Relaxed structures from a DFT study of CH3CH(CH3)CH3 adsorbed on Al/Sc-terminated Al3Sc(111)

They can include metastable forms and reference structures, such as a clean host or a free molecule. Learned potentials proposed many of the starting structures, and made any amorphous part.

A slab (Al48C4H10Sc16), relaxed in rev-vdW-DF2 with the first 32 atoms held:
78
Lattice="11.5808 0 0 -5.7904 10.0292 0 0 0 25" pbc="T T F"
Sc 0 0 6
Al 2.895 0 6
Sc 5.79 0 6
Al 8.686 0 6
Al -1.448 2.507 6
Al 1.448 2.507 6
Al 4.343 2.507 6
Al 7.238 2.507 6
Sc -2.895 5.015 6
Al 0 5.015 6
Sc 2.895 5.015 6
Al 5.79 5.015 6
Al -4.343 7.522 6
Al -1.448 7.522 6
Al 1.448 7.522 6
Al 4.343 7.522 6
Al 1.448 0.836 8.364
Al 4.343 0.836 8.364
Al 7.238 0.836 8.364
Al 10.133 0.836 8.364
Sc 0 3.343 8.364
Al 2.895 3.343 8.364
Sc 5.79 3.343 8.364
Al 8.686 3.343 8.364
Al -1.448 5.85 8.364
Al 1.448 5.85 8.364
Al 4.343 5.85 8.364
Al 7.238 5.85 8.364
Sc -2.895 8.358 8.364
Al 0 8.358 8.364
Sc 2.895 8.358 8.364
Al 5.79 8.358 8.364
Sc 2.893 1.674 10.715
Sc 8.68 1.675 10.714
Sc -0.005 6.689 10.717
Sc 5.788 6.686 10.715
Al -0.003 1.694 10.78
Al 5.787 1.709 10.771
Al -1.426 4.168 10.764
Al 1.413 4.164 10.772
Al 4.364 4.167 10.764
Al 7.205 4.164 10.77
Al -2.899 6.725 10.774
Al 2.892 6.724 10.772
Al -4.332 9.187 10.782
Al -1.481 9.178 10.773
Al 1.469 9.18 10.767
Al 4.321 9.184 10.781
Sc 5.787 0.002 13.059
Sc 11.577 0.003 13.147
Sc 2.894 5.016 13.057
Sc 8.682 5.018 13.057
Al -1.432 2.546 13.2
Al 1.435 2.537 13.218
Al 4.361 2.528 13.242
Al -0.008 4.995 13.247
Al 5.783 4.989 13.241
Al -4.321 7.535 13.232
Al 1.463 7.54 13.245
Al 4.316 7.517 13.221
Al -2.891 10 13.218
Al 2.869 9.999 13.203
Al 7.223 2.517 13.261
Al -1.462 7.529 13.261
H 0.616 0.66 15.492
H 5.108 9.404 15.5
H 9.936 1.642 15.906
C 11.438 0.131 16.107
C 10.46 1.124 16.735
H 0.351 2.725 16.92
H -5.369 9.597 16.868
H 3.063 9.693 16.956
C -0.374 2.181 17.547
C 9.406 0.395 17.567
H 8.677 1.102 17.99
H -1.07 2.918 17.975
H 0.18 1.717 18.379
H 4.084 9.881 18.403

A slab (Al48C4H10Sc16), relaxed in rev-vdW-DF2 with the first 32 atoms held:
78
Lattice="11.5808 0 0 -5.7904 10.0292 0 0 0 25" pbc="T T F"
Sc 0 0 6
Al 2.895 0 6
Sc 5.79 0 6
Al 8.686 0 6
Al -1.448 2.507 6
Al 1.448 2.507 6
Al 4.343 2.507 6
Al 7.238 2.507 6
Sc -2.895 5.015 6
Al 0 5.015 6
Sc 2.895 5.015 6
Al 5.79 5.015 6
Al -4.343 7.522 6
Al -1.448 7.522 6
Al 1.448 7.522 6
Al 4.343 7.522 6
Al 1.448 0.836 8.364
Al 4.343 0.836 8.364
Al 7.238 0.836 8.364
Al 10.133 0.836 8.364
Sc 0 3.343 8.364
Al 2.895 3.343 8.364
Sc 5.79 3.343 8.364
Al 8.686 3.343 8.364
Al -1.448 5.85 8.364
Al 1.448 5.85 8.364
Al 4.343 5.85 8.364
Al 7.238 5.85 8.364
Sc -2.895 8.358 8.364
Al 0 8.358 8.364
Sc 2.895 8.358 8.364
Al 5.79 8.358 8.364
Sc 2.891 1.674 10.719
Sc 8.681 1.674 10.722
Sc -0.004 6.689 10.719
Sc 5.787 6.689 10.719
Al -0.004 1.707 10.773
Al 5.787 1.708 10.774
Al -1.427 4.167 10.769
Al 1.416 4.165 10.769
Al 4.361 4.168 10.764
Al 7.205 4.164 10.773
Al -2.899 6.723 10.773
Al 2.892 6.72 10.769
Al -4.322 9.182 10.768
Al -1.481 9.178 10.773
Al 1.467 9.183 10.767
Al 4.309 9.178 10.775
Sc 5.787 0.002 13.061
Sc 11.578 0.002 13.061
Sc 2.892 5.017 13.066
Sc 8.682 5.016 13.061
Al -1.43 2.527 13.246
Al 1.427 2.516 13.243
Al 4.362 2.527 13.233
Al -0.01 4.987 13.233
Al 5.785 4.987 13.227
Al -4.325 7.542 13.244
Al 1.467 7.546 13.226
Al 4.325 7.534 13.249
Al -2.904 10.004 13.244
Al 2.887 10.004 13.246
Al 7.221 2.517 13.262
Al -1.464 7.531 13.26
H 2.882 5.014 15.409
C 2.883 5.019 16.53
H 2.727 2.843 16.62
H 1.157 3.684 16.619
H 4.903 4.193 16.614
H 4.845 5.974 16.607
H 1.076 6.243 16.605
H 2.59 7.182 16.605
C 2.194 3.734 16.985
C 4.342 5.067 16.979
C 2.113 6.261 16.974
H 2.169 3.688 18.086
H 4.399 5.074 18.079
H 2.081 6.312 18.075

A slab (Al48C4H10Sc16), relaxed in rev-vdW-DF2 with the first 32 atoms held:
78
Lattice="11.5808 0 0 -5.7904 10.0292 0 0 0 25" pbc="T T F"
Sc 0 0 6
Al 2.895 0 6
Sc 5.79 0 6
Al 8.686 0 6
Al -1.448 2.507 6
Al 1.448 2.507 6
Al 4.343 2.507 6
Al 7.238 2.507 6
Sc -2.895 5.015 6
Al 0 5.015 6
Sc 2.895 5.015 6
Al 5.79 5.015 6
Al -4.343 7.522 6
Al -1.448 7.522 6
Al 1.448 7.522 6
Al 4.343 7.522 6
Al 1.448 0.836 8.364
Al 4.343 0.836 8.364
Al 7.238 0.836 8.364
Al 10.133 0.836 8.364
Sc 0 3.343 8.364
Al 2.895 3.343 8.364
Sc 5.79 3.343 8.364
Al 8.686 3.343 8.364
Al -1.448 5.85 8.364
Al 1.448 5.85 8.364
Al 4.343 5.85 8.364
Al 7.238 5.85 8.364
Sc -2.895 8.358 8.364
Al 0 8.358 8.364
Sc 2.895 8.358 8.364
Al 5.79 8.358 8.364
Sc 2.89 1.674 10.717
Sc 8.683 1.675 10.716
Sc -0.005 6.687 10.716
Sc 5.785 6.689 10.719
Al -0.003 1.708 10.771
Al 5.787 1.698 10.777
Al -1.427 4.166 10.766
Al 1.415 4.163 10.77
Al 4.364 4.167 10.767
Al 7.203 4.163 10.772
Al -2.899 6.723 10.773
Al 2.891 6.723 10.773
Al -4.323 9.181 10.767
Al -1.474 9.182 10.78
Al 1.459 9.187 10.772
Al 4.308 9.178 10.773
Sc 5.788 0.002 13.119
Sc 11.578 0.001 13.059
Sc 2.892 5.016 13.059
Sc 8.683 5.015 13.057
Al -1.429 2.528 13.242
Al 4.359 2.539 13.215
Al 7.221 2.527 13.23
Al -0.009 4.989 13.242
Al 5.784 4.992 13.246
Al -4.327 7.539 13.245
Al -1.471 7.524 13.238
Al 1.473 7.531 13.213
Al -2.912 9.999 13.223
Al 2.897 9.999 13.213
Al 1.431 2.516 13.258
Al 4.328 7.53 13.262
H 0.512 9.527 15.424
H 5.128 0.79 15.925
H 8.21 1.178 16.167
C -0.089 9.942 16.267
H -0.801 9.155 16.556
H 6.982 2.33 16.742
C 7.568 1.442 17.026
H 2.325 8.739 16.955
C 6.665 0.267 17.404
C 1.7 9.071 17.802
H 8.228 1.721 17.861
H 1.056 8.228 18.094
H 6.05 0.571 18.271
H 2.37 9.297 18.645

A slab (Al48C4H10Sc16), relaxed in rev-vdW-DF2 with the first 32 atoms held:
78
Lattice="11.5808 0 0 -5.7904 10.0292 0 0 0 25" pbc="T T F"
Sc 0 0 6
Al 2.895 0 6
Sc 5.79 0 6
Al 8.686 0 6
Al -1.448 2.507 6
Al 1.448 2.507 6
Al 4.343 2.507 6
Al 7.238 2.507 6
Sc -2.895 5.015 6
Al 0 5.015 6
Sc 2.895 5.015 6
Al 5.79 5.015 6
Al -4.343 7.522 6
Al -1.448 7.522 6
Al 1.448 7.522 6
Al 4.343 7.522 6
Al 1.448 0.836 8.364
Al 4.343 0.836 8.364
Al 7.238 0.836 8.364
Al 10.133 0.836 8.364
Sc 0 3.343 8.364
Al 2.895 3.343 8.364
Sc 5.79 3.343 8.364
Al 8.686 3.343 8.364
Al -1.448 5.85 8.364
Al 1.448 5.85 8.364
Al 4.343 5.85 8.364
Al 7.238 5.85 8.364
Sc -2.895 8.358 8.364
Al 0 8.358 8.364
Sc 2.895 8.358 8.364
Al 5.79 8.358 8.364
Sc 2.891 1.674 10.72
Sc 8.682 1.674 10.719
Sc -0.004 6.688 10.719
Sc 5.786 6.689 10.722
Al -0.003 1.708 10.773
Al 5.787 1.706 10.769
Al -1.427 4.167 10.768
Al 1.414 4.164 10.773
Al 4.364 4.167 10.769
Al 7.205 4.165 10.773
Al -2.899 6.723 10.775
Al 2.892 6.722 10.773
Al -4.324 9.182 10.767
Al -1.479 9.179 10.769
Al 1.466 9.183 10.764
Al 4.309 9.178 10.774
Sc 5.787 0.002 13.066
Sc 11.578 0.002 13.061
Sc 2.893 5.016 13.061
Sc 8.683 5.016 13.061
Al -1.43 2.527 13.244
Al 4.362 2.53 13.233
Al 7.22 2.521 13.243
Al -0.008 4.989 13.245
Al 5.782 4.99 13.246
Al -4.325 7.542 13.246
Al -1.467 7.531 13.249
Al 1.47 7.541 13.227
Al -2.906 10.001 13.227
Al 2.889 10.002 13.233
Al 1.431 2.517 13.26
Al 4.326 7.531 13.262
H 5.804 0.006 15.412
C 5.8 0.003 16.534
H 7.737 1.008 16.62
H 3.961 1.178 16.612
H 6.343 2.116 16.624
H -0.089 7.851 16.61
H 1.569 8.504 16.615
H -2.092 9.444 16.612
C 4.356 0.218 16.98
C 6.708 1.144 16.988
C 0.544 8.673 16.98
H 4.298 0.226 18.081
H 6.743 1.183 18.089
H 0.562 8.618 18.081

A slab (Al48C4H10Sc16), relaxed in rev-vdW-DF2 with the first 32 atoms held:
78
Lattice="11.5808 0 0 -5.7904 10.0292 0 0 0 25" pbc="T T F"
Sc 0 0 6
Al 2.895 0 6
Sc 5.79 0 6
Al 8.686 0 6
Al -1.448 2.507 6
Al 1.448 2.507 6
Al 4.343 2.507 6
Al 7.238 2.507 6
Sc -2.895 5.015 6
Al 0 5.015 6
Sc 2.895 5.015 6
Al 5.79 5.015 6
Al -4.343 7.522 6
Al -1.448 7.522 6
Al 1.448 7.522 6
Al 4.343 7.522 6
Al 1.448 0.836 8.364
Al 4.343 0.836 8.364
Al 7.238 0.836 8.364
Al 10.133 0.836 8.364
Sc 0 3.343 8.364
Al 2.895 3.343 8.364
Sc 5.79 3.343 8.364
Al 8.686 3.343 8.364
Al -1.448 5.85 8.364
Al 1.448 5.85 8.364
Al 4.343 5.85 8.364
Al 7.238 5.85 8.364
Sc -2.895 8.358 8.364
Al 0 8.358 8.364
Sc 2.895 8.358 8.364
Al 5.79 8.358 8.364
Sc 2.892 1.675 10.716
Sc 8.681 1.676 10.716
Sc -0.005 6.689 10.717
Sc 5.787 6.686 10.713
Al -0.003 1.697 10.788
Al 5.787 1.708 10.769
Al -1.425 4.166 10.768
Al 1.414 4.164 10.773
Al 4.365 4.166 10.766
Al 7.205 4.163 10.77
Al -2.898 6.723 10.77
Al 2.891 6.724 10.772
Al -4.334 9.188 10.774
Al -1.482 9.177 10.772
Al 1.469 9.18 10.766
Al 4.321 9.184 10.78
Sc 5.788 0.001 13.057
Sc 11.578 -0.001 13.146
Sc 2.893 5.014 13.059
Sc 8.684 5.014 13.057
Al -1.431 2.535 13.231
Al 1.434 2.528 13.239
Al 4.361 2.527 13.242
Al -0.007 4.992 13.244
Al 5.783 4.989 13.246
Al -4.311 7.527 13.198
Al 1.463 7.538 13.246
Al 4.313 7.516 13.215
Al -2.885 9.997 13.202
Al 2.87 9.999 13.203
Al 7.222 2.517 13.257
Al -1.461 7.527 13.263
H 0.901 0.085 15.485
H 4.885 9.833 15.498
H 6.143 7.708 15.882
C 5.817 9.812 16.101
C 6.038 8.431 16.717
H -0.088 0.566 16.869
H 3.909 7.999 16.941
H -3.379 8.665 16.899
C 4.828 8.007 17.549
C -4.246 8.398 17.525
H -4.064 7.396 17.943
H 4.967 6.998 17.966
H 4.67 8.701 18.391
H -4.29 9.111 18.365
